Relaxed structures from a DFT study of these cases:
- the reaction Ga(CH3)* + F* + CH4(g) → Ga(CH3)2* + HF(g) at a top Ga atom (originally bonded to 3 N and 3 F) on GaN(0001), with three F for every four top Ga atoms
- the reaction Ga(CH3)* + F* + Al(CH3)3(g) → Ga(CH3)2* + AlF(CH3)2(g) at a top Ga atom (originally bonded to 3 N and 3 F) on GaN(0001), with three F for every four top Ga atoms
- a top Ga atom (originally bonded to 3 N and 3 F) carrying 1 CH3 (the surface has 1 F fewer) on GaN(0001), with three F for every four top Ga atoms
- a top Ga atom (originally bonded to 3 N and 3 F) carrying 2 CH3 (the surface has 2 F fewer) on GaN(0001), with three F for every four top Ga atoms

They can include metastable forms and reference structures, such as a clean host or a free molecule. Learned potentials proposed many of the starting structures, and made any amorphous part.

A slab (C2F10Ga64H18N64), relaxed in r2SCAN+rVV10 with the first 76 atoms held:
158
Lattice="12.7081 0 0 -6.3541 11.0056 0 0 0 30" pbc="T T F"
H 1.577 0.924 6
H 4.777 0.924 6
H 7.931 0.924 6
H 11.131 0.924 6
H 0 3.655 6
H 6.354 3.655 6
H -1.6 6.427 6
H 1.6 6.427 6
H 4.754 6.427 6
H 7.954 6.427 6
H -3.177 9.158 6
H 3.177 9.158 6
N 1.592 0.915 7.02
N 4.763 0.915 7.02
N 7.946 0.915 7.02
N 11.117 0.915 7.02
N 0 3.672 7.02
N 3.177 3.668 6.953
N 6.354 3.672 7.02
N 9.531 3.668 6.953
N -1.585 6.418 7.02
N 1.586 6.418 7.02
N 4.769 6.418 7.02
N 7.94 6.418 7.02
N -3.177 9.175 7.02
N 0 9.171 6.953
N 3.177 9.175 7.02
N 6.354 9.171 6.953
Ga 0 1.834 7.64
Ga 6.354 1.834 7.64
Ga 3.177 1.913 7.603
Ga 9.531 1.913 7.603
Ga -1.657 4.546 7.603
Ga 1.657 4.546 7.603
Ga 4.697 4.546 7.603
Ga 8.011 4.546 7.603
Ga -3.177 7.337 7.64
Ga 3.177 7.337 7.64
Ga 0 7.416 7.603
Ga 6.354 7.416 7.603
Ga -4.834 10.049 7.603
Ga -1.52 10.049 7.603
Ga 1.52 10.049 7.603
Ga 4.834 10.049 7.603
N 0 1.834 9.559
N 3.177 1.834 9.559
N 6.354 1.834 9.559
N 9.531 1.834 9.559
N -1.589 4.586 9.559
N 1.589 4.586 9.559
N 4.766 4.586 9.559
N 7.943 4.586 9.559
N -3.177 7.337 9.559
N 0 7.337 9.559
N 3.177 7.337 9.559
N 6.354 7.337 9.559
N -4.766 10.088 9.559
N -1.589 10.088 9.559
N 1.589 10.088 9.559
N 4.766 10.088 9.559
Ga 1.589 0.917 10.197
Ga 4.766 0.917 10.197
Ga 7.943 0.917 10.197
Ga 11.12 0.917 10.197
Ga 0 3.668 10.197
Ga 3.177 3.668 10.197
Ga 6.354 3.668 10.197
Ga 9.531 3.668 10.197
Ga -1.589 6.42 10.197
Ga 1.588 6.42 10.197
Ga 4.765 6.42 10.197
Ga 7.943 6.42 10.197
Ga -3.177 9.171 10.197
Ga 0 9.171 10.197
Ga 3.177 9.171 10.197
Ga 6.354 9.171 10.197
N 1.593 0.924 12.145
N 7.949 0.924 12.129
N 11.114 0.929 12.124
N -0.002 3.669 12.13
N 3.179 3.664 12.145
N 6.358 3.651 12.146
N 9.542 3.673 12.137
N -1.606 6.417 12.143
N 1.595 6.423 12.145
N 4.764 6.426 12.143
N 7.951 6.419 12.135
N -3.182 9.155 12.149
N -0.008 9.175 12.142
N 3.178 9.175 12.126
N 6.356 9.177 12.127
N 4.76 0.913 12.156
Ga 4.765 4.582 12.742
Ga -0.014 7.334 12.728
Ga 6.367 7.352 12.733
Ga -0.014 1.834 12.784
Ga 3.176 1.837 12.815
Ga 6.367 1.797 12.797
Ga 9.532 1.837 12.794
Ga -1.584 4.584 12.806
Ga 1.582 4.572 12.768
Ga 7.963 4.585 12.753
Ga -3.184 7.328 12.829
Ga 3.18 7.386 12.832
Ga -4.769 10.09 12.777
Ga -1.605 10.083 12.793
Ga 1.617 10.096 12.833
Ga 4.747 10.098 12.828
N 9.533 1.848 14.738
N 0.002 1.864 14.713
N -1.582 4.594 14.745
N 1.569 4.561 14.721
N 4.805 4.566 14.73
N 7.962 4.582 14.701
N -0.008 7.327 14.712
N 6.365 7.354 14.698
N -4.743 10.084 14.729
N 1.494 10.159 14.702
N 4.851 10.157 14.695
N 6.349 1.828 14.762
N 3.171 1.853 14.779
N 3.188 7.242 14.753
N -3.205 7.298 14.788
N -1.636 10.061 14.776
Ga 6.397 3.651 15.122
Ga 1.606 6.412 15.093
Ga 4.772 6.429 15.114
Ga 0.03 9.19 15.096
Ga 6.312 9.201 15.198
Ga 1.564 0.922 15.294
Ga 11.109 0.896 15.277
Ga 4.765 0.907 15.412
Ga 7.982 0.864 15.408
Ga -0.016 3.662 15.392
Ga 3.169 3.691 15.398
Ga 9.55 3.656 15.388
Ga -1.597 6.4 15.416
Ga 7.914 6.388 15.403
Ga -3.201 9.139 15.414
F 7.22 6.182 17.028
F 1.376 0.848 17.136
F 11.271 0.992 17.137
F 0.135 3.628 17.144
F 9.439 3.916 17.117
F 3.317 4.183 17.087
F -1.311 6.692 17.125
F 4.712 0.922 17.163
F 7.962 1.005 17.159
F -3.483 9.094 17.157
H 7.11 9.21 17.176
H 5.218 9.293 17.157
C 6.159 9.395 17.715
Ga -0.077 0.256 18.342
H 6.162 8.609 18.472
H 0.208 2.417 19.478
C -0.005 1.418 19.859
H 11.742 1.426 20.372
H 0.775 1.111 20.554

A slab (C2F10Ga64H18N64), relaxed in r2SCAN+rVV10 with the first 76 atoms held:
158
Lattice="12.7081 0 0 -6.3541 11.0056 0 0 0 30" pbc="T T F"
H 1.577 0.924 6
H 4.777 0.924 6
H 7.931 0.924 6
H 11.131 0.924 6
H 0 3.655 6
H 6.354 3.655 6
H -1.6 6.427 6
H 1.6 6.427 6
H 4.754 6.427 6
H 7.954 6.427 6
H -3.177 9.158 6
H 3.177 9.158 6
N 1.592 0.915 7.02
N 4.763 0.915 7.02
N 7.946 0.915 7.02
N 11.117 0.915 7.02
N 0 3.672 7.02
N 3.177 3.668 6.953
N 6.354 3.672 7.02
N 9.531 3.668 6.953
N -1.585 6.418 7.02
N 1.586 6.418 7.02
N 4.769 6.418 7.02
N 7.94 6.418 7.02
N -3.177 9.175 7.02
N 0 9.171 6.953
N 3.177 9.175 7.02
N 6.354 9.171 6.953
Ga 0 1.834 7.64
Ga 6.354 1.834 7.64
Ga 3.177 1.913 7.603
Ga 9.531 1.913 7.603
Ga -1.657 4.546 7.603
Ga 1.657 4.546 7.603
Ga 4.697 4.546 7.603
Ga 8.011 4.546 7.603
Ga -3.177 7.337 7.64
Ga 3.177 7.337 7.64
Ga 0 7.416 7.603
Ga 6.354 7.416 7.603
Ga -4.834 10.049 7.603
Ga -1.52 10.049 7.603
Ga 1.52 10.049 7.603
Ga 4.834 10.049 7.603
N 0 1.834 9.559
N 3.177 1.834 9.559
N 6.354 1.834 9.559
N 9.531 1.834 9.559
N -1.589 4.586 9.559
N 1.589 4.586 9.559
N 4.766 4.586 9.559
N 7.943 4.586 9.559
N -3.177 7.337 9.559
N 0 7.337 9.559
N 3.177 7.337 9.559
N 6.354 7.337 9.559
N -4.766 10.088 9.559
N -1.589 10.088 9.559
N 1.589 10.088 9.559
N 4.766 10.088 9.559
Ga 1.589 0.917 10.197
Ga 4.766 0.917 10.197
Ga 7.943 0.917 10.197
Ga 11.12 0.917 10.197
Ga 0 3.668 10.197
Ga 3.177 3.668 10.197
Ga 6.354 3.668 10.197
Ga 9.531 3.668 10.197
Ga -1.589 6.42 10.197
Ga 1.588 6.42 10.197
Ga 4.765 6.42 10.197
Ga 7.943 6.42 10.197
Ga -3.177 9.171 10.197
Ga 0 9.171 10.197
Ga 3.177 9.171 10.197
Ga 6.354 9.171 10.197
N 1.592 0.927 12.144
N 7.95 0.922 12.136
N 11.109 0.938 12.125
N 6.351 3.641 12.134
N -0.003 3.674 12.13
N 3.174 3.661 12.139
N 9.543 3.675 12.134
N -1.603 6.423 12.149
N 4.769 6.424 12.131
N 7.949 6.419 12.129
N -0.007 9.173 12.147
N 3.178 9.163 12.139
N 6.352 9.192 12.12
N 4.758 0.905 12.159
N 1.612 6.429 12.156
N -3.185 9.147 12.153
Ga 4.76 4.586 12.736
Ga 7.95 4.576 12.722
Ga -0.001 7.331 12.737
Ga 6.358 7.36 12.707
Ga -0.013 1.839 12.781
Ga 3.177 1.838 12.812
Ga 6.363 1.794 12.801
Ga 9.528 1.845 12.798
Ga -1.583 4.588 12.803
Ga 1.584 4.578 12.768
Ga -3.189 7.32 12.832
Ga -4.768 10.094 12.77
Ga -1.607 10.074 12.797
Ga 1.619 10.091 12.842
Ga 4.738 10.107 12.821
Ga 3.216 7.373 12.884
N 6.372 7.397 14.644
N 0.002 1.871 14.712
N 4.792 4.543 14.681
N -1.583 4.598 14.742
N 1.566 4.564 14.721
N 7.936 4.565 14.659
N 0.008 7.317 14.723
N -4.743 10.094 14.725
N 1.488 10.16 14.717
N 4.834 10.179 14.691
N 3.17 1.848 14.779
N 6.342 1.82 14.77
N 9.527 1.874 14.754
N 3.266 7.188 14.811
N -3.235 7.268 14.813
N -1.649 10.038 14.785
Ga 6.368 3.649 15.131
Ga 1.645 6.417 15.113
Ga 0.026 9.18 15.104
Ga 6.303 9.225 15.149
Ga 1.563 0.928 15.291
Ga 11.106 0.916 15.275
Ga 4.868 6.368 15.267
Ga 7.834 6.352 15.317
Ga 4.757 0.894 15.409
Ga 7.974 0.872 15.411
Ga -0.012 3.67 15.383
Ga 3.174 3.697 15.37
Ga 9.536 3.689 15.375
Ga -1.598 6.396 15.431
Ga -3.222 9.121 15.42
F 6.404 5.839 16.631
F 9.312 4.269 17.034
F 1.357 0.844 17.134
F 11.251 1.027 17.138
F 0.069 3.645 17.143
F 3.335 4.202 17.061
F -1.316 6.753 17.13
F 4.699 0.858 17.163
F 7.988 1.101 17.158
F -3.571 9.015 17.154
H 7.04 9.198 17.197
H 5.162 9.305 17.173
C 6.097 9.408 17.737
Ga -0.104 0.274 18.338
H 6.083 8.654 18.526
H 0.177 2.443 19.46
C -0.009 1.442 19.85
H 11.756 1.436 20.393
H 0.797 1.152 20.521

A slab (C2F10Ga64H18N64), relaxed in r2SCAN+rVV10 with the first 76 atoms held:
158
Lattice="12.7081 0 0 -6.3541 11.0056 0 0 0 30" pbc="T T F"
H 1.577 0.924 6
H 4.777 0.924 6
H 7.931 0.924 6
H 11.131 0.924 6
H 0 3.655 6
H 6.354 3.655 6
H -1.6 6.427 6
H 1.6 6.427 6
H 4.754 6.427 6
H 7.954 6.427 6
H -3.177 9.158 6
H 3.177 9.158 6
N 1.592 0.915 7.02
N 4.763 0.915 7.02
N 7.946 0.915 7.02
N 11.117 0.915 7.02
N 0 3.672 7.02
N 3.177 3.668 6.953
N 6.354 3.672 7.02
N 9.531 3.668 6.953
N -1.585 6.418 7.02
N 1.586 6.418 7.02
N 4.769 6.418 7.02
N 7.94 6.418 7.02
N -3.177 9.175 7.02
N 0 9.171 6.953
N 3.177 9.175 7.02
N 6.354 9.171 6.953
Ga 0 1.834 7.64
Ga 6.354 1.834 7.64
Ga 3.177 1.913 7.603
Ga 9.531 1.913 7.603
Ga -1.657 4.546 7.603
Ga 1.657 4.546 7.603
Ga 4.697 4.546 7.603
Ga 8.011 4.546 7.603
Ga -3.177 7.337 7.64
Ga 3.177 7.337 7.64
Ga 0 7.416 7.603
Ga 6.354 7.416 7.603
Ga -4.834 10.049 7.603
Ga -1.52 10.049 7.603
Ga 1.52 10.049 7.603
Ga 4.834 10.049 7.603
N 0 1.834 9.559
N 3.177 1.834 9.559
N 6.354 1.834 9.559
N 9.531 1.834 9.559
N -1.589 4.586 9.559
N 1.589 4.586 9.559
N 4.766 4.586 9.559
N 7.943 4.586 9.559
N -3.177 7.337 9.559
N 0 7.337 9.559
N 3.177 7.337 9.559
N 6.354 7.337 9.559
N -4.766 10.088 9.559
N -1.589 10.088 9.559
N 1.589 10.088 9.559
N 4.766 10.088 9.559
Ga 1.589 0.917 10.197
Ga 4.766 0.917 10.197
Ga 7.943 0.917 10.197
Ga 11.12 0.917 10.197
Ga 0 3.668 10.197
Ga 3.177 3.668 10.197
Ga 6.354 3.668 10.197
Ga 9.531 3.668 10.197
Ga -1.589 6.42 10.197
Ga 1.588 6.42 10.197
Ga 4.765 6.42 10.197
Ga 7.943 6.42 10.197
Ga -3.177 9.171 10.197
Ga 0 9.171 10.197
Ga 3.177 9.171 10.197
Ga 6.354 9.171 10.197
N 1.592 0.926 12.144
N 7.951 0.923 12.136
N 11.109 0.938 12.125
N 6.35 3.641 12.133
N -0.003 3.674 12.13
N 3.173 3.661 12.139
N 9.543 3.676 12.133
N -1.603 6.423 12.149
N 4.769 6.424 12.132
N 7.949 6.419 12.129
N -0.006 9.173 12.147
N 3.178 9.163 12.139
N 6.352 9.191 12.12
N 4.759 0.905 12.159
N 1.612 6.429 12.156
N -3.185 9.147 12.153
Ga 4.759 4.586 12.737
Ga 7.949 4.576 12.72
Ga -0.001 7.331 12.737
Ga 6.359 7.36 12.708
Ga -0.013 1.839 12.78
Ga 3.178 1.838 12.81
Ga 6.363 1.794 12.801
Ga 9.528 1.847 12.798
Ga -1.583 4.589 12.802
Ga 1.584 4.578 12.769
Ga -3.189 7.319 12.833
Ga -4.768 10.093 12.77
Ga -1.607 10.073 12.797
Ga 1.619 10.092 12.843
Ga 4.738 10.106 12.821
Ga 3.216 7.374 12.884
N 6.374 7.397 14.646
N 0.003 1.871 14.71
N 4.79 4.543 14.683
N -1.582 4.599 14.74
N 1.566 4.563 14.723
N 7.934 4.564 14.656
N 0.008 7.317 14.722
N -4.743 10.093 14.725
N 1.488 10.163 14.719
N 4.833 10.18 14.692
N 3.172 1.847 14.777
N 6.342 1.819 14.771
N 9.528 1.877 14.755
N 3.266 7.189 14.811
N -3.234 7.267 14.815
N -1.649 10.036 14.784
Ga 6.367 3.649 15.131
Ga 1.644 6.417 15.112
Ga 0.026 9.179 15.105
Ga 6.303 9.225 15.152
Ga 1.564 0.928 15.286
Ga 11.107 0.917 15.274
Ga 7.835 6.349 15.321
Ga 4.869 6.368 15.266
Ga 4.757 0.892 15.409
Ga 7.975 0.874 15.412
Ga -0.013 3.67 15.382
Ga 3.173 3.694 15.371
Ga 9.535 3.694 15.373
Ga -1.598 6.395 15.433
Ga -3.222 9.12 15.419
F 6.403 5.834 16.631
F 9.308 4.317 17.019
F 1.362 0.855 17.13
F 11.252 1.028 17.138
F 0.05 3.642 17.143
F 3.33 4.177 17.067
F -1.307 6.754 17.13
F 4.707 0.853 17.162
F 8.005 1.115 17.158
F -3.573 9.015 17.153
H 7.046 9.211 17.194
H 5.168 9.315 17.177
C 6.105 9.418 17.737
Ga -0.094 0.287 18.335
H 6.095 8.663 18.525
H -0.367 2.42 19.546
C 0.023 1.449 19.851
H 1.068 1.56 20.137
H -0.548 1.069 20.696

A slab (C2F10Ga64H18N64), relaxed in r2SCAN+rVV10 with the first 76 atoms held:
158
Lattice="12.7081 0 0 -6.3541 11.0056 0 0 0 30" pbc="T T F"
H 1.577 0.924 6
H 4.777 0.924 6
H 7.931 0.924 6
H 11.131 0.924 6
H 0 3.655 6
H 6.354 3.655 6
H -1.6 6.427 6
H 1.6 6.427 6
H 4.754 6.427 6
H 7.954 6.427 6
H -3.177 9.158 6
H 3.177 9.158 6
N 1.592 0.915 7.02
N 4.763 0.915 7.02
N 7.946 0.915 7.02
N 11.117 0.915 7.02
N 0 3.672 7.02
N 3.177 3.668 6.953
N 6.354 3.672 7.02
N 9.531 3.668 6.953
N -1.585 6.418 7.02
N 1.586 6.418 7.02
N 4.769 6.418 7.02
N 7.94 6.418 7.02
N -3.177 9.175 7.02
N 0 9.171 6.953
N 3.177 9.175 7.02
N 6.354 9.171 6.953
Ga 0 1.834 7.64
Ga 6.354 1.834 7.64
Ga 3.177 1.913 7.603
Ga 9.531 1.913 7.603
Ga -1.657 4.546 7.603
Ga 1.657 4.546 7.603
Ga 4.697 4.546 7.603
Ga 8.011 4.546 7.603
Ga -3.177 7.337 7.64
Ga 3.177 7.337 7.64
Ga 0 7.416 7.603
Ga 6.354 7.416 7.603
Ga -4.834 10.049 7.603
Ga -1.52 10.049 7.603
Ga 1.52 10.049 7.603
Ga 4.834 10.049 7.603
N 0 1.834 9.559
N 3.177 1.834 9.559
N 6.354 1.834 9.559
N 9.531 1.834 9.559
N -1.589 4.586 9.559
N 1.589 4.586 9.559
N 4.766 4.586 9.559
N 7.943 4.586 9.559
N -3.177 7.337 9.559
N 0 7.337 9.559
N 3.177 7.337 9.559
N 6.354 7.337 9.559
N -4.766 10.088 9.559
N -1.589 10.088 9.559
N 1.589 10.088 9.559
N 4.766 10.088 9.559
Ga 1.589 0.917 10.197
Ga 4.766 0.917 10.197
Ga 7.943 0.917 10.197
Ga 11.12 0.917 10.197
Ga 0 3.668 10.197
Ga 3.177 3.668 10.197
Ga 6.354 3.668 10.197
Ga 9.531 3.668 10.197
Ga -1.589 6.42 10.197
Ga 1.588 6.42 10.197
Ga 4.765 6.42 10.197
Ga 7.943 6.42 10.197
Ga -3.177 9.171 10.197
Ga 0 9.171 10.197
Ga 3.177 9.171 10.197
Ga 6.354 9.171 10.197
N 7.955 0.912 12.131
N 11.134 0.926 12.12
N -0.019 3.657 12.138
N 3.175 3.673 12.134
N 6.364 3.661 12.126
N 9.525 3.679 12.148
N 1.578 6.43 12.135
N 4.766 6.431 12.127
N 7.942 6.41 12.148
N -0.007 9.158 12.14
N 3.177 9.169 12.111
N 6.362 9.165 12.124
N 1.596 0.929 12.161
N 4.759 0.926 12.17
N -1.592 6.413 12.157
N -3.178 9.166 12.161
Ga 6.38 1.836 12.747
Ga 9.558 1.837 12.747
Ga 1.568 4.585 12.748
Ga 4.776 4.591 12.737
Ga -0.007 1.829 12.824
Ga 3.162 1.868 12.809
Ga -1.596 4.577 12.823
Ga 7.938 4.579 12.815
Ga -3.182 7.313 12.784
Ga -0.005 7.336 12.806
Ga 6.353 7.345 12.771
Ga 3.172 7.374 12.82
Ga -4.794 10.095 12.782
Ga -1.569 10.079 12.768
Ga 1.61 10.051 12.822
Ga 4.748 10.081 12.816
N 6.392 1.838 14.727
N 9.558 1.835 14.708
N 1.539 4.547 14.67
N 4.826 4.569 14.656
N 3.167 7.252 14.709
N 6.34 7.331 14.742
N 1.482 10.109 14.689
N 4.858 10.143 14.654
N 0.015 1.844 14.775
N 3.193 1.92 14.827
N -1.619 4.576 14.781
N 7.924 4.577 14.767
N -3.189 7.32 14.756
N 0.004 7.323 14.794
N -4.765 10.087 14.753
N -1.612 10.099 14.774
Ga 8 0.851 15.083
Ga 4.715 6.406 15.139
Ga -3.197 9.159 15.132
Ga 4.784 0.952 15.154
Ga 1.636 6.381 15.172
Ga 11.124 0.849 15.295
Ga 6.27 9.181 15.299
Ga 1.582 0.927 15.417
Ga 9.51 3.65 15.409
Ga -0.016 3.662 15.396
Ga 6.351 3.66 15.396
Ga 3.195 3.821 15.367
Ga -1.585 6.402 15.43
Ga 7.914 6.408 15.402
Ga 0.072 9.173 15.421
F 3.179 5.059 16.746
H 3.28 9.144 16.776
F 5.674 3.238 16.994
F 1.908 0.732 17.142
F 11.145 0.759 17.143
F 9.177 3.335 17.109
F 0.205 3.748 17.137
F 7.71 6.467 17.145
F 6.294 9.297 17.143
F -1.667 6.564 17.17
F -0.141 9.462 17.152
C 3.371 9.157 17.866
H 3.461 8.13 18.23
H 2.459 9.579 18.291
Ga 4.939 10.172 18.368
H 0.531 0.4 19.285
C 6.06 10.873 19.757
H 11.856 0.559 20.388
H 6.456 10.069 20.377

A slab (C2F10Ga64H18N64), relaxed in r2SCAN+rVV10 with the first 76 atoms held:
158
Lattice="12.7081 0 0 -6.3541 11.0056 0 0 0 30" pbc="T T F"
H 1.577 0.924 6
H 4.777 0.924 6
H 7.931 0.924 6
H 11.131 0.924 6
H 0 3.655 6
H 6.354 3.655 6
H -1.6 6.427 6
H 1.6 6.427 6
H 4.754 6.427 6
H 7.954 6.427 6
H -3.177 9.158 6
H 3.177 9.158 6
N 1.592 0.915 7.02
N 4.763 0.915 7.02
N 7.946 0.915 7.02
N 11.117 0.915 7.02
N 0 3.672 7.02
N 3.177 3.668 6.953
N 6.354 3.672 7.02
N 9.531 3.668 6.953
N -1.585 6.418 7.02
N 1.586 6.418 7.02
N 4.769 6.418 7.02
N 7.94 6.418 7.02
N -3.177 9.175 7.02
N 0 9.171 6.953
N 3.177 9.175 7.02
N 6.354 9.171 6.953
Ga 0 1.834 7.64
Ga 6.354 1.834 7.64
Ga 3.177 1.913 7.603
Ga 9.531 1.913 7.603
Ga -1.657 4.546 7.603
Ga 1.657 4.546 7.603
Ga 4.697 4.546 7.603
Ga 8.011 4.546 7.603
Ga -3.177 7.337 7.64
Ga 3.177 7.337 7.64
Ga 0 7.416 7.603
Ga 6.354 7.416 7.603
Ga -4.834 10.049 7.603
Ga -1.52 10.049 7.603
Ga 1.52 10.049 7.603
Ga 4.834 10.049 7.603
N 0 1.834 9.559
N 3.177 1.834 9.559
N 6.354 1.834 9.559
N 9.531 1.834 9.559
N -1.589 4.586 9.559
N 1.589 4.586 9.559
N 4.766 4.586 9.559
N 7.943 4.586 9.559
N -3.177 7.337 9.559
N 0 7.337 9.559
N 3.177 7.337 9.559
N 6.354 7.337 9.559
N -4.766 10.088 9.559
N -1.589 10.088 9.559
N 1.589 10.088 9.559
N 4.766 10.088 9.559
Ga 1.589 0.917 10.197
Ga 4.766 0.917 10.197
Ga 7.943 0.917 10.197
Ga 11.12 0.917 10.197
Ga 0 3.668 10.197
Ga 3.177 3.668 10.197
Ga 6.354 3.668 10.197
Ga 9.531 3.668 10.197
Ga -1.589 6.42 10.197
Ga 1.588 6.42 10.197
Ga 4.765 6.42 10.197
Ga 7.943 6.42 10.197
Ga -3.177 9.171 10.197
Ga 0 9.171 10.197
Ga 3.177 9.171 10.197
Ga 6.354 9.171 10.197
N 1.594 0.925 12.144
N 7.947 0.922 12.134
N 11.112 0.933 12.126
N 6.354 3.646 12.137
N -0.004 3.669 12.135
N 3.171 3.663 12.141
N 9.541 3.673 12.134
N 4.768 6.424 12.13
N 7.949 6.421 12.132
N -3.181 9.149 12.149
N -0.007 9.173 12.144
N 3.18 9.161 12.135
N 6.355 9.189 12.113
N 4.762 0.913 12.159
N -1.605 6.422 12.151
N 1.607 6.428 12.157
Ga 4.76 4.588 12.739
Ga 7.952 4.581 12.728
Ga -0.004 7.333 12.737
Ga 6.355 7.366 12.716
Ga -0.009 1.831 12.779
Ga 3.177 1.839 12.812
Ga 6.366 1.802 12.808
Ga 9.526 1.84 12.782
Ga -1.586 4.587 12.799
Ga 1.582 4.578 12.772
Ga -3.19 7.326 12.835
Ga -4.769 10.086 12.777
Ga -1.606 10.081 12.794
Ga 1.621 10.089 12.834
Ga 4.747 10.092 12.82
Ga 3.213 7.371 12.881
N 6.362 7.402 14.643
N 0 1.857 14.729
N 9.528 1.861 14.742
N 4.789 4.543 14.684
N -1.59 4.596 14.738
N 1.555 4.563 14.733
N 7.952 4.572 14.673
N 0 7.324 14.728
N -4.737 10.086 14.711
N 1.494 10.157 14.707
N 4.843 10.162 14.685
N 6.354 1.836 14.782
N 3.17 1.851 14.779
N 3.256 7.182 14.804
N -3.234 7.28 14.823
N -1.642 10.055 14.774
Ga 1.636 6.421 15.116
Ga 0.024 9.191 15.096
Ga 11.098 0.897 15.21
Ga 6.373 3.67 15.154
Ga 6.313 9.224 15.239
Ga 1.575 0.907 15.288
Ga 4.864 6.375 15.262
Ga 7.822 6.372 15.302
Ga 4.762 0.903 15.41
Ga 7.97 0.866 15.406
Ga -0.021 3.672 15.377
Ga 3.173 3.697 15.373
Ga 9.539 3.677 15.368
Ga -1.601 6.4 15.422
Ga -3.22 9.142 15.426
F 6.411 5.79 16.614
F 1.435 0.728 17.13
F -0.025 3.504 17.136
F 9.335 3.96 17.095
F 3.303 4.193 17.067
F -1.295 6.584 17.142
F 6.403 9.221 17.114
H 4.275 10.99 17.141
F 4.746 0.921 17.164
F 8.059 0.983 17.164
H 11.565 1.626 17.206
F -3.367 9.094 17.181
C 11.236 0.701 17.715
Ga -6.19 10.803 18.321
H 10.553 1.075 18.479
H -4.169 9.97 19.458
C -5.167 10.21 19.825
H 7.093 9.314 20.254
H -5.104 10.981 20.59
